Relaxed surfaces of Lu6WO12 (R-3)

Miller indices refer to the conventional cell with roughly a = 9.6 Å, c = 9.1 Å. A slab's termination, or an adsorbate's site, needn't be the most stable one. Unless it was free, the lattice is the bulk crystal's, which may come from another functional.

A (0001) slab (18 Lu, 36 O and 3 W atoms), relaxed in r2SCAN:
57
Lattice="9.6005 0 0 4.8003 8.3143 0 0 0 23.4118" pbc="T T F"
O 1.629 0.369 7.76
O 8.466 1.226 7.76
O 4.305 6.719 7.76
O 10.772 4.013 8.063
O 7.69 5.293 8.063
O 10.34 7.322 8.063
Lu 8.755 3.475 8.518
Lu 11.814 5.845 8.518
Lu 8.232 7.309 8.518
W 0 0 8.582
Lu 6.299 0.882 8.935
Lu 2.415 2.418 8.935
Lu 5.687 5.014 8.935
O 4.053 1.016 9.172
O 6.694 3.002 9.172
O 3.654 4.297 9.172
O 10.09 1.578 9.791
O 5.923 7.101 9.791
O 12.789 7.949 9.791
O 8.924 4.078 10.65
O 11.208 5.69 10.65
O 8.67 6.861 10.65
O 6.031 1.142 11.082
O 2.774 2.52 11.082
O 5.595 4.652 11.082
Lu 3.974 0.722 11.455
Lu 6.989 3.08 11.455
Lu 3.439 4.512 11.455
W 9.601 5.543 11.706
Lu 10.427 2.05 11.957
Lu 6.162 6.574 11.957
Lu 12.213 8.005 11.957
O 2.026 0.252 12.329
O 8.369 1.629 12.329
O 4.005 6.434 12.329
O 10.531 4.225 12.762
O 7.993 5.396 12.762
O 10.277 7.008 12.762
O 4.311 1.193 13.621
O 6.412 3.137 13.621
O 3.678 3.985 13.621
O 10.348 1.756 14.24
O 5.947 6.789 14.24
O 12.507 8.084 14.24
Lu 2.386 0.353 14.477
Lu 8.102 1.89 14.477
Lu 3.913 6.072 14.477
W 4.8 2.771 14.83
Lu 10.969 3.777 14.893
Lu 7.387 5.241 14.893
Lu 10.446 7.611 14.893
O 8.861 3.764 15.349
O 11.511 5.792 15.349
O 8.43 7.072 15.349
O 5.935 1.545 15.651
O 3.171 2.402 15.651
O 5.295 4.367 15.651

A (0001) slab with F added as an adsorbate (1 F, 18 Lu, 36 O and 3 W atoms, net moment 0.9 μB), relaxed in r2SCAN with the first 35 atoms held:
58
Lattice="9.6005 0 0 4.8003 8.3143 0 0 0 23.4118" pbc="T T F"
O 1.629 0.369 6.51
O 8.466 1.226 6.51
O 4.305 6.719 6.51
O 10.772 4.013 6.813
O 7.69 5.293 6.813
O 10.34 7.322 6.813
W 0 0 7.332
Lu 8.755 3.475 7.268
Lu 11.814 5.845 7.268
Lu 8.232 7.309 7.268
Lu 6.299 0.882 7.685
Lu 2.415 2.418 7.685
Lu 5.687 5.014 7.685
O 4.053 1.016 7.922
O 6.694 3.002 7.922
O 3.654 4.297 7.922
O 10.09 1.578 8.541
O 5.923 7.101 8.541
O 12.789 7.949 8.541
O 8.924 4.078 9.4
O 11.208 5.69 9.4
O 8.67 6.861 9.4
O 6.031 1.142 9.832
O 2.774 2.52 9.832
O 5.595 4.652 9.832
Lu 3.974 0.722 10.205
Lu 6.989 3.08 10.205
Lu 3.439 4.512 10.205
W 9.601 5.543 10.456
Lu 10.427 2.05 10.707
Lu 6.162 6.574 10.707
Lu 12.213 8.005 10.707
O 2.026 0.252 11.079
O 8.369 1.629 11.079
O 4.005 6.434 11.079
O 10.594 4.269 11.483
O 8 5.322 11.483
O 10.21 7.043 11.482
O 4.265 1.174 12.441
O 6.461 3.107 12.444
O 3.68 4.044 12.442
O 10.452 1.904 12.87
O 6.018 6.625 12.872
O 12.336 8.099 12.878
Lu 2.178 0.262 13.315
Lu 8.277 1.764 13.31
Lu 3.938 6.274 13.306
W 4.8 2.77 13.642
Lu 11.125 3.84 13.591
Lu 7.364 5.073 13.591
Lu 10.31 7.719 13.589
O 8.958 3.724 14.073
O 11.495 5.896 14.068
O 8.348 7.012 14.069
F 0.023 0.011 14.426
O 5.883 1.512 14.468
O 3.168 2.467 14.467
O 5.349 4.341 14.463

A (0001) slab with F added as an adsorbate (1 F, 18 Lu, 36 O and 3 W atoms, net moment 0.9 μB), relaxed in r2SCAN with the first 35 atoms held:
58
Lattice="9.6005 0 0 4.8003 8.3143 0 0 0 23.4118" pbc="T T F"
O 1.629 0.369 6.51
O 8.466 1.226 6.51
O 4.305 6.719 6.51
O 10.772 4.013 6.813
O 7.69 5.293 6.813
O 10.34 7.322 6.813
W 0 0 7.332
Lu 8.755 3.475 7.268
Lu 11.814 5.845 7.268
Lu 8.232 7.309 7.268
Lu 6.299 0.882 7.685
Lu 2.415 2.418 7.685
Lu 5.687 5.014 7.685
O 4.053 1.016 7.922
O 6.694 3.002 7.922
O 3.654 4.297 7.922
O 10.09 1.578 8.541
O 5.923 7.101 8.541
O 12.789 7.949 8.541
O 8.924 4.078 9.4
O 11.208 5.69 9.4
O 8.67 6.861 9.4
O 6.031 1.142 9.832
O 2.774 2.52 9.832
O 5.595 4.652 9.832
Lu 3.974 0.722 10.205
Lu 6.989 3.08 10.205
Lu 3.439 4.512 10.205
W 9.601 5.543 10.456
Lu 10.427 2.05 10.707
Lu 6.162 6.574 10.707
Lu 12.213 8.005 10.707
O 2.026 0.252 11.079
O 8.369 1.629 11.079
O 4.005 6.434 11.079
O 10.528 4.178 11.494
O 7.966 5.375 11.487
O 10.269 6.965 11.485
O 4.28 1.31 12.311
O 6.438 3.177 12.351
O 3.652 4.006 12.357
O 10.346 1.714 13.011
O 5.986 6.799 12.983
O 12.491 8.058 13.045
Lu 2.445 0.361 13.225
Lu 8.066 1.87 13.237
Lu 3.944 6.059 13.238
W 4.795 2.782 13.548
Lu 11.03 3.734 13.598
Lu 7.386 5.206 13.599
O 8.891 3.747 14.034
O 8.442 7.053 14.032
O 11.597 5.682 14.052
Lu 10.561 7.562 14.091
O 5.285 4.415 14.337
O 5.978 1.639 14.352
O 3.178 2.383 14.389
F 10.905 7.654 16.032

A (0001) slab with F added as an adsorbate (1 F, 18 Lu, 36 O and 3 W atoms, net moment 1 μB), relaxed in r2SCAN with the first 35 atoms held:
58
Lattice="9.6005 0 0 4.8003 8.3143 0 0 0 23.4118" pbc="T T F"
O 1.629 0.369 6.51
O 8.466 1.226 6.51
O 4.305 6.719 6.51
O 10.772 4.013 6.813
O 7.69 5.293 6.813
O 10.34 7.322 6.813
W 0 0 7.332
Lu 8.755 3.475 7.268
Lu 11.814 5.845 7.268
Lu 8.232 7.309 7.268
Lu 6.299 0.882 7.685
Lu 2.415 2.418 7.685
Lu 5.687 5.014 7.685
O 4.053 1.016 7.922
O 6.694 3.002 7.922
O 3.654 4.297 7.922
O 10.09 1.578 8.541
O 5.923 7.101 8.541
O 12.789 7.949 8.541
O 8.924 4.078 9.4
O 11.208 5.69 9.4
O 8.67 6.861 9.4
O 6.031 1.142 9.832
O 2.774 2.52 9.832
O 5.595 4.652 9.832
Lu 3.974 0.722 10.205
Lu 6.989 3.08 10.205
Lu 3.439 4.512 10.205
W 9.601 5.543 10.456
Lu 10.427 2.05 10.707
Lu 6.162 6.574 10.707
Lu 12.213 8.005 10.707
O 2.026 0.252 11.079
O 8.369 1.629 11.079
O 4.005 6.434 11.079
O 10.254 7.08 11.44
O 10.527 4.208 11.479
O 8.007 5.419 11.535
O 6.406 3.13 12.346
O 4.338 1.142 12.383
O 3.722 3.996 12.39
O 10.36 1.803 12.992
O 5.935 6.79 13.007
O 12.515 8.118 13.069
Lu 2.354 0.376 13.229
Lu 8.114 1.93 13.239
Lu 3.893 6.112 13.279
O 11.152 5.889 13.365
Lu 10.313 7.914 13.516
W 4.834 2.861 13.598
Lu 11.015 3.77 13.701
Lu 7.453 5.303 13.676
O 8.889 3.787 14.136
O 8.427 7.153 14.139
O 5.98 1.618 14.407
O 3.225 2.355 14.375
O 5.402 4.38 14.432
F 12.376 5.107 14.975

A (21-31) slab (24 Lu, 48 O and 4 W atoms), relaxed in r2SCAN:
76
Lattice="6.3214 0 0 2.9066 12.9173 0 0 0 26.3412" pbc="T T F"
O 6.379 7.514 7.598
O 3.09 9.172 7.775
O 6.059 11.26 7.896
O 3.058 5.809 8.025
O 0.375 0.256 8.205
O 2.778 1.516 8.322
Lu 4.386 7.508 8.351
Lu 7.249 9.397 8.363
Lu 7.311 12.804 8.608
O 1.424 3.669 8.709
Lu 4.075 10.817 8.735
Lu 3.922 4.023 8.79
Lu 7.405 6.042 8.762
W 1.066 1.849 8.906
O 5.466 2.329 9.087
O 5.38 5.533 9.332
O 8.246 11.024 9.458
O 5.228 9.129 9.599
O 7.929 7.887 9.932
O 4.09 0.145 10.677
O 1.264 1.618 10.688
O 3.858 3.872 10.867
O 4.105 11.329 10.938
O 1.357 5.608 11.197
Lu 5.01 1.973 11.413
O 3.734 6.98 11.396
Lu 5.401 5.503 11.522
Lu 8.305 11.401 11.567
W 1.99 7.458 11.711
Lu 4.917 9.415 11.714
Lu 2.003 3.543 11.887
Lu 5.191 12.834 11.986
O 2.518 9.225 12.103
O 6.361 7.694 12.164
O 6.191 3.507 12.35
O 6.353 10.993 12.411
O 6.149 0.375 12.692
O 3.23 1.851 12.651
O 2.11 7.048 13.65
O 5.029 5.571 13.69
O 4.812 9.347 13.93
O 2.068 3.915 13.992
O 8.648 11.114 14.238
O 4.805 12.645 14.177
Lu 5.974 7.505 14.355
Lu 6.257 3.88 14.454
Lu 6.249 10.924 14.627
W 9.175 12.882 14.631
Lu 2.858 1.919 14.819
Lu 2.861 8.939 14.775
O 4.525 0.442 14.946
Lu 3.25 5.45 14.929
O 0.581 1.814 15.145
O 7.061 9.011 15.403
O 4.401 3.55 15.474
O 6.995 5.805 15.653
O 4.169 7.277 15.665
O 3.237 12.453 16.409
O 5.938 11.211 16.742
O 2.92 9.316 16.883
O 2.879 1.889 17.009
O 2.794 5.093 17.255
W 7.194 5.573 17.435
Lu 0.854 1.381 17.579
Lu 4.337 3.4 17.551
O 6.835 3.753 17.632
Lu 7.091 9.522 17.606
Lu 3.854 7.536 17.733
O 5.482 5.906 18.019
Lu 3.917 10.942 17.978
Lu 6.78 12.832 17.991
O 7.884 7.166 18.136
O 5.201 1.614 18.316
O 5.107 9.08 18.446
O 8.076 11.167 18.566
O 4.786 12.826 18.743

A (0001) slab (24 Lu, 48 O and 4 W atoms), relaxed in r2SCAN:
76
Lattice="9.6005 0 0 4.8003 8.3143 0 0 0 26.451" pbc="T T F"
O 1.632 0.36 7.726
O 8.473 1.234 7.726
O 4.296 6.721 7.726
O 10.788 4.031 8.069
O 7.697 5.27 8.069
O 10.316 7.328 8.069
W 0 0 8.534
Lu 8.785 3.462 8.534
Lu 11.81 5.877 8.534
Lu 8.206 7.289 8.534
Lu 6.279 0.879 8.939
Lu 2.421 2.437 8.939
Lu 5.7 4.999 8.939
O 4.027 1.002 9.196
O 6.719 2.986 9.196
O 3.655 4.326 9.196
O 10.104 1.587 9.744
O 5.923 7.085 9.744
O 12.775 7.957 9.744
O 8.981 4.034 10.678
O 11.217 5.761 10.678
O 8.603 6.834 10.678
O 5.997 1.135 11.095
O 2.785 2.554 11.095
O 5.619 4.626 11.095
Lu 3.93 0.704 11.44
Lu 7.026 3.052 11.44
Lu 3.445 4.559 11.44
W 9.601 5.543 11.774
Lu 10.399 2.098 11.914
Lu 6.218 6.573 11.914
Lu 12.184 7.957 11.914
O 1.974 0.283 12.297
O 8.368 1.568 12.297
O 4.058 6.463 12.297
O 10.607 4.29 12.789
O 8.013 5.297 12.789
O 10.182 7.041 12.789
O 4.219 1.273 13.662
O 6.388 3.017 13.662
O 3.794 4.024 13.662
O 10.342 1.851 14.154
O 6.033 6.746 14.154
O 12.427 8.031 14.154
Lu 2.217 0.357 14.537
Lu 8.183 1.741 14.537
Lu 4.002 6.216 14.537
W 4.8 2.771 14.677
Lu 10.956 3.756 15.011
Lu 7.375 5.262 15.011
Lu 10.47 7.61 15.011
O 8.781 3.688 15.356
O 11.616 5.761 15.356
O 8.404 7.18 15.356
O 5.797 1.481 15.773
O 3.184 2.553 15.773
O 5.42 4.28 15.773
O 1.626 0.358 16.707
O 8.478 1.229 16.707
O 4.297 6.727 16.707
O 10.746 3.989 17.255
O 7.682 5.328 17.255
O 10.374 7.312 17.255
Lu 8.701 3.315 17.512
Lu 11.979 5.877 17.512
Lu 8.121 7.436 17.512
W 0 0 17.917
Lu 6.195 1.025 17.917
Lu 2.591 2.437 17.917
Lu 5.615 4.852 17.917
O 4.084 0.987 18.382
O 6.704 3.044 18.382
O 3.613 4.284 18.382
O 10.105 1.594 18.725
O 5.928 7.081 18.725
O 12.769 7.954 18.725

A (11-20) slab (18 Lu, 36 O and 3 W atoms), relaxed in r2SCAN:
57
Lattice="6.3214 0 0 -1.9377 7.9948 0 0 0 29.3297" pbc="T T F"
Lu 1.38 3.06 7.872
O 2.253 5.028 7.862
O 0.394 1.199 8.459
O 3.184 2.519 8.599
Lu 4.186 4.459 8.749
O -1.303 6.485 8.817
O -0.003 4.043 9.034
Lu 0.914 6.232 9.119
O 2.612 7.671 9.393
W 6.307 0.028 9.797
O 1.93 0.089 10.407
Lu 3.431 1.744 10.642
O 4.23 3.908 10.732
O 5.711 1.479 10.976
O 1.222 5.509 11.028
Lu -0.01 3.642 11.358
O 4.224 6.927 11.528
O 1.966 3.02 11.802
Lu 3.085 4.991 12.165
Lu 0.244 7.012 12.4
O 3.393 0.917 12.659
O -0.693 5.038 13.076
Lu 5.359 0.264 13.217
O 2.129 6.409 13.458
O -0.356 2.493 13.608
Lu 1.978 2.11 13.807
O 1.115 0.073 13.914
O 3.518 3.801 14.086
W -0.969 3.997 14.665
O 0.866 4.194 15.243
O 3.269 7.922 15.416
Lu 2.406 5.885 15.522
O 4.739 5.502 15.722
O 2.255 1.586 15.871
Lu -0.975 7.73 16.113
O 5.076 2.957 16.254
O 0.991 7.078 16.671
Lu 4.14 0.983 16.93
Lu 1.298 3.003 17.165
O 2.418 4.975 17.527
O 0.16 1.068 17.802
Lu 4.394 4.353 17.972
O 3.162 2.486 18.302
O -1.328 6.516 18.354
O 0.154 4.087 18.598
Lu 0.953 6.251 18.688
O 2.454 7.906 18.923
W -1.923 7.966 19.532
O 1.772 0.324 19.936
Lu 3.47 1.762 20.211
O 4.387 3.952 20.296
O 5.687 1.51 20.513
Lu 0.198 3.536 20.581
O 1.2 5.476 20.731
O 3.989 6.796 20.87
O 2.131 2.967 21.467
Lu 3.004 4.935 21.458

A (01-12) slab (18 Lu, 36 O and 3 W atoms), relaxed in r2SCAN:
57
Lattice="6.3214 0 0 0 9.6005 0 0 0 28.0753" pbc="T T F"
O 3.748 3.64 7.616
Lu 3.585 5.488 8.474
O 1.394 5.905 8.615
Lu 2.954 2.517 9.083
O 0.796 3.166 9.14
O 3.715 7.496 9.146
O 5.321 5.317 9.897
Lu 1.851 8.165 9.884
O 2.103 0.744 9.974
W 0.818 4.846 10.029
O 6.138 8.986 10.118
O 2.788 4.387 10.246
Lu 0.084 1.438 10.491
O 4.365 2.077 10.72
Lu 4.948 7.452 10.92
O 1.118 6.393 11.171
O 0.333 3.757 11.608
O 3.079 8.425 11.651
Lu 4.393 4.046 11.869
Lu 3.018 0.915 12.048
O 0.751 1.033 12.538
O 4.092 6.071 12.467
O 2.956 2.85 13.028
O 6.084 8.018 12.997
Lu 2.218 7.042 13.11
O 4.549 0.636 13.669
Lu 0.983 3.378 13.76
O 5.215 4.052 13.948
W 0 0 14.038
O 1.106 5.548 14.127
Lu 5.339 6.222 14.315
O 1.772 8.964 14.407
Lu 4.103 2.558 14.965
O 3.365 6.75 15.048
O 0.237 1.582 15.078
O 5.571 8.568 15.537
O 2.229 3.529 15.608
Lu 3.304 8.686 16.028
Lu 1.929 5.554 16.207
O 3.242 1.175 16.425
O 5.988 5.844 16.467
O 5.203 3.208 16.904
Lu 1.373 2.148 17.156
O 1.957 7.524 17.355
Lu 6.237 8.163 17.585
O 3.533 5.213 17.829
O 0.183 0.615 17.958
W 5.504 4.754 18.046
O 4.219 8.857 18.101
Lu 4.47 1.436 18.192
O 1 4.284 18.178
O 2.606 2.104 18.929
O 5.526 6.434 18.935
Lu 3.368 7.084 18.992
O 4.927 3.695 19.46
Lu 2.737 4.113 19.602
O 2.574 5.961 20.459

A (10-10) slab (24 Lu, 48 O and 4 W atoms), relaxed in r2SCAN:
76
Lattice="9.1178 0 0 0 9.6005 0 0 0 26.0446" pbc="T T F"
O 0.312 1.013 7.473
O 6.535 3.276 7.775
Lu 8.578 3.208 7.878
O 3.813 5.253 7.883
O 8.2 5.377 7.873
Lu 6.027 5.372 8.322
Lu 3.286 7.202 8.547
O 1.118 8.128 8.515
O 5.399 7.398 8.587
W 0.136 0.052 8.987
O 3.787 1.986 9.14
Lu 2.937 3.953 9.41
O 8.086 1.627 9.489
Lu 5.879 2.313 9.493
O 0.65 3.921 9.513
Lu 0.093 6.159 9.59
O 7.997 8.544 9.802
O 2.34 6 10.029
O 5.055 4.268 10.15
O 1.161 0.573 10.393
O 7.112 5.826 10.445
O 3.619 8.377 10.413
Lu 5.846 8.115 10.539
O 5.535 0.658 10.761
Lu 3.354 0.87 10.897
Lu 0.201 2.604 11.265
O 2.419 2.832 11.383
O 7.063 3.192 11.45
W 6.06 4.858 11.744
O 0.465 6.741 11.767
O 4.954 6.384 11.892
Lu 2.748 7.014 11.864
Lu 8.906 8.7 12.394
O 6.748 8.714 12.531
Lu 6.375 1.303 12.671
O 8.602 1.173 12.799
O 1.999 8.969 12.842
O 4.975 3.823 12.914
O 4.143 0.978 13.13
O 0.516 3.627 13.246
O 7.119 5.432 13.203
Lu 2.743 3.497 13.374
O 2.369 5.687 13.513
Lu 0.212 5.701 13.65
Lu 6.37 7.387 14.18
O 4.164 8.016 14.153
O 8.653 7.66 14.277
W 3.058 9.543 14.301
O 2.055 1.608 14.594
O 6.699 1.968 14.661
Lu 8.917 2.196 14.78
Lu 5.764 3.93 15.148
O 3.583 4.142 15.284
Lu 3.272 6.286 15.506
O 5.499 6.024 15.631
O 2.006 8.574 15.6
O 7.956 4.227 15.652
O 4.063 0.532 15.895
O 6.778 8.401 16.016
O 1.121 5.856 16.242
O 8.467 0.879 16.532
Lu 9.025 8.242 16.454
Lu 6.181 0.848 16.635
Lu 3.239 2.488 16.551
O 1.032 3.173 16.556
O 5.331 2.815 16.905
W 8.982 4.749 17.058
O 7.999 6.272 17.53
O 3.719 7.002 17.458
Lu 5.832 7.199 17.497
Lu 3.09 9.029 17.723
Lu 0.539 1.592 18.166
O 0.917 9.024 18.171
O 5.305 9.148 18.162
O 2.583 1.524 18.269
O 8.806 3.787 18.571

A (41-50) slab (36 Lu, 72 O and 6 W atoms), relaxed in r2SCAN:
114
Lattice="9.1178 0 0 3.0393 14.6651 0 0 0 26.7018" pbc="T T F"
O 3.64 2.03 7.462
O 9.383 10.709 7.648
Lu 5.627 2.271 8.038
O 9.644 7.932 8.076
O 6.631 13.048 8.406
Lu 2.671 3.692 8.524
O 9.619 3.768 8.517
Lu 8.655 12.689 8.503
O 0.812 0.24 8.844
Lu 2.964 0.4 8.84
O 5.436 0.403 8.79
W 9.141 9.436 8.931
Lu 9.362 5.837 9.059
O 4.854 3.884 9.156
O 2.359 5.636 9.221
O 3.831 11.458 9.411
O 7.175 5.353 9.663
O 8.045 10.984 9.722
O 7.01 2.568 9.829
O 7.845 8.351 9.805
Lu 9.298 2.044 9.868
Lu 5.89 11.75 9.922
O 2.444 2.215 9.992
O 9.752 13.188 10.229
Lu 2.96 13.281 10.157
O 3.77 7.959 10.254
O 10.29 9.629 10.304
Lu 5.829 7.738 10.412
W 6.082 4.24 10.637
O 5.56 9.858 10.811
Lu 6.227 0.658 10.917
Lu 3.368 9.94 10.866
O 4.967 13.392 11.044
O 9.621 6.086 11.121
O 8.414 0.47 11.159
O 5.023 5.662 11.198
Lu 2.792 6.327 11.173
O 4.094 0.161 11.476
O 5.093 2.847 11.684
Lu 9.3 11.54 11.688
O 11.502 11.731 11.765
O 0.618 2.713 11.939
Lu 8.854 7.919 12.042
O 7.104 12.127 11.959
Lu 2.863 2.45 12.119
O 7.122 4.389 12.244
O 6.622 7.937 12.338
O 2.464 4.617 12.534
O 1.935 8.029 12.583
W 6.092 13.705 12.596
Lu 9.373 4.624 12.839
O 8.561 9.853 12.885
Lu 6.28 10.14 12.863
O 1.971 0.512 13.091
O 6.625 0.827 13.071
Lu 8.863 1.132 13.137
O 4.035 9.659 13.129
Lu 6.333 6.201 13.565
O 8.571 6.506 13.631
O 4.108 6.82 13.61
O 5.083 12.339 13.573
Lu 2.838 11.858 13.839
O 9.675 12.144 13.816
Lu 5.823 2.708 13.863
W 3.026 8.293 14.106
O 7.183 13.969 14.119
O 3.615 2.715 14.168
O 11.613 14.061 14.364
O 8.075 2.944 14.457
Lu 3.216 4.882 14.583
O 11.132 9.871 14.743
Lu 9.382 14.078 14.66
O 5.46 4.619 14.763
O 6.734 10.267 14.936
O 0.985 4.486 15.018
Lu 8.936 10.458 15.014
O 1.985 7.172 15.226
Lu 3.287 1.005 15.529
O 1.055 1.671 15.504
O 6.782 6.863 15.542
O 5.575 1.246 15.581
O 4.151 8.605 15.658
Lu 8.969 6.674 15.785
Lu 5.749 12.057 15.836
O 3.558 12.14 15.89
W 9.114 3.092 16.065
Lu 3.289 14.26 16.29
O 7.946 12.369 16.397
O 5.348 14.039 16.448
Lu 6.158 8.716 16.545
O 8.483 8.81 16.473
O 3.635 5.118 16.71
Lu 5.898 5.288 16.834
Lu 3.228 10.248 16.78
O 8.186 4.765 16.873
O 10.39 13.647 16.897
O 8.021 1.98 17.039
O 10.191 11.014 16.98
O 5.286 10.539 17.291
O 3.719 1.696 17.48
O 1.224 3.448 17.546
Lu 5.835 1.495 17.643
W 9.095 12.562 17.771
Lu 3.114 6.932 17.861
O 9.761 6.929 17.912
O 5.266 7.093 17.858
Lu 3.408 3.64 18.177
O 5.577 3.564 18.185
Lu 9.581 9.308 18.198
O 2.487 8.95 18.295
O 8.592 14.066 18.626
Lu 9.569 5.062 18.663
O 8.853 11.289 19.054
O 2.439 5.303 19.24

A (5-2-31) slab (36 Lu, 72 O and 6 W atoms), relaxed in r2SCAN:
114
Lattice="6.3214 0 0 1.4772 20.5555 0 0 0 27.5306" pbc="T T F"
O 3.791 14.216 7.847
Lu 4.743 16.212 7.817
O 2.553 11.741 8.294
O 5.613 18.137 8.27
O 6.51 15.527 8.49
Lu 2.68 6.837 8.658
O 4.626 6.124 8.912
O 3.454 8.695 8.914
Lu 7.547 17.394 9.005
W 3.515 12.959 9.139
O 3.366 16.872 9.2
O 6.248 10.136 9.532
O 5.308 12.891 9.63
O 2.1 19.302 9.61
Lu 1.395 3.306 9.726
O 0.345 1.455 9.817
Lu 5.338 8.224 9.805
Lu 4.305 19.029 9.802
O 1.115 7.687 9.89
Lu 1.982 9.938 9.903
O 2.283 5.272 10.044
O 3.234 2.714 10.272
O 2.563 14.05 10.29
Lu 6.665 14.45 10.394
O 6.02 20.309 10.404
Lu 4.353 4.638 10.629
O 3.402 11.54 10.647
O 1.228 16.455 10.835
W 6.275 0.037 10.909
O 6.442 4.108 11.114
Lu 5.588 11.261 11.283
Lu 3.336 16.066 11.378
O 5.068 6.575 11.526
O 4.59 17.893 11.506
O 3.391 20.552 11.504
Lu 0.983 6.237 11.61
O 4.753 9.193 11.758
O 5.272 15.301 11.785
O 1.278 10.355 11.989
O 6.79 13.063 12.074
Lu 3.419 1.594 12.153
O 7.606 19.185 12.35
O 5.688 1.202 12.365
O 2.669 7.496 12.395
Lu 2.427 12.223 12.478
Lu 6.487 17.159 12.542
O 4.248 3.666 12.611
W 4.386 7.79 12.943
O 4.561 11.977 13.112
Lu 6.318 3.23 13.248
O 3 14.374 13.18
Lu 3.645 19.056 13.191
O 2.557 16.977 13.266
O 1.305 5.079 13.398
O 6.329 7.728 13.433
O 1.978 2.486 13.586
Lu 5.372 13.953 13.572
O 3.375 0.28 13.944
Lu 1.458 9.368 13.958
O 6.822 15.593 14.098
O 5.525 18.242 14.133
Lu 3.185 4.265 14.34
O 4.273 6.345 14.264
Lu 6.833 20.091 14.283
O 3.83 8.948 14.35
O 2.269 11.345 14.419
W 2.443 15.531 14.588
O 2.581 19.655 14.919
Lu 6.665 6.162 14.989
Lu 4.403 11.098 15.052
O 4.161 15.825 15.136
O 5.986 1.564 15.166
O 5.545 4.136 15.181
Lu 1.933 1.172 15.377
O 6.361 10.258 15.457
O 5.552 12.966 15.542
O 1.557 8.021 15.746
O 2.077 14.129 15.773
Lu 5.847 17.084 15.92
O 3.439 2.77 16.027
O 2.24 5.428 16.025
O 1.762 16.746 16.004
Lu 3.494 7.256 16.152
Lu 1.242 12.06 16.248
O 6.709 19.213 16.416
W 5.399 2.729 16.621
O 5.602 6.866 16.696
O 3.428 11.781 16.884
Lu 2.476 18.683 16.902
O 0.81 3.012 17.127
Lu 6.487 8.872 17.136
O 4.266 9.272 17.241
O 2.118 0.052 17.258
O 4.547 18.05 17.487
Lu 4.847 13.383 17.628
O 5.715 15.634 17.64
O 5.008 1.311 17.713
Lu 2.525 4.292 17.729
Lu 1.492 15.097 17.725
Lu 5.434 20.016 17.804
O 4.73 4.019 17.921
O 1.522 10.43 17.901
O 6.903 13.185 17.998
O 3.464 6.45 18.331
W 3.314 10.362 18.391
Lu 5.605 5.928 18.526
O 3.376 14.626 18.617
O 2.204 17.197 18.619
Lu 4.15 16.484 18.872
O 6.641 7.794 19.041
O 4.277 11.58 19.237
O 1.216 5.185 19.261
Lu 2.087 7.109 19.714
O 3.039 9.105 19.684
